Relaxed point defects in PdNbTe5 (Cmcm)

Each is one defect in a periodic cell, named by the atoms that it adds and removes. Nearby atoms may have rearranged, and its site needn't be the most stable one. Unless it was free, the lattice is the bulk crystal's, which may come from another functional.

One Te vacancy (Nb10Pd10Te49), relaxed in r2SCAN+rVV10:
69
Lattice="-9.303 -6.7714 0 0 -13.5428 0 -18.6059 -13.5428 15.555" pbc="T T T"
Pd -3.759 -13.56 0.002
Pd -9.303 -6.813 0.015
Pd -5.544 -6.789 0.002
Te -5.715 -14.979 1.257
Te -7.399 -8.258 1.28
Te -3.588 -8.207 1.257
Te -1.904 -1.486 1.28
Te -9.303 -18.936 2.298
Te -11.121 -12.203 2.298
Te -7.485 -12.203 2.298
Te -3.742 -12.178 2.305
Te -5.561 -5.407 2.305
Te -11.119 -15.784 3.845
Te -7.487 -15.784 3.845
Te -13.026 -22.58 3.908
Nb -11.171 -20.43 3.884
Nb -13.014 -13.671 3.9
Nb -5.592 -13.671 3.9
Nb -9.303 -13.615 3.918
Te -9.303 -9.023 3.893
Te -5.58 -9.037 3.908
Nb -7.435 -6.887 3.884
Te -13.025 -18.946 5.472
Te -9.303 -18.939 5.453
Te -14.883 -12.174 5.472
Te -11.173 -12.168 5.517
Te -7.433 -12.168 5.517
Te -14.858 -21.804 6.505
Te -16.761 -15.016 6.488
Te -13.051 -15.033 6.505
Te -9.303 -14.998 6.476
Te -11.147 -8.245 6.488
Pd -16.729 -20.336 7.788
Pd -13.015 -20.333 7.774
Pd -9.303 -20.303 7.777
Pd -14.894 -13.561 7.774
Pd -11.18 -13.565 7.788
Te -18.606 -18.853 9.033
Te -16.741 -25.612 9.062
Te -14.875 -18.849 9.072
Te -11.168 -18.84 9.062
Te -13.033 -12.078 9.072
Te -20.464 -21.705 10.092
Te -16.748 -21.705 10.092
Te -13.02 -21.684 10.094
Te -18.606 -14.901 10.089
Te -14.889 -14.913 10.094
Te -20.465 -18.046 11.61
Te -16.747 -18.046 11.61
Nb -20.463 -26.963 11.682
Te -22.342 -24.822 11.749
Te -18.606 -24.818 11.721
Nb -22.321 -20.204 11.672
Nb -18.606 -20.177 11.661
Nb -14.891 -20.204 11.672
Nb -16.748 -13.42 11.682
Te -14.87 -11.279 11.749
Te -22.329 -28.475 13.244
Te -24.186 -21.703 13.244
Te -18.606 -14.938 13.245
Te -20.445 -21.651 13.289
Te -16.767 -21.651 13.289
Te -24.163 -25.615 14.238
Te -22.351 -18.843 14.238
Te -26.056 -32.412 14.306
Te -20.458 -25.64 14.306
Te -18.606 -18.784 14.284
Pd -26.092 -27.021 15.539
Pd -20.422 -20.249 15.539
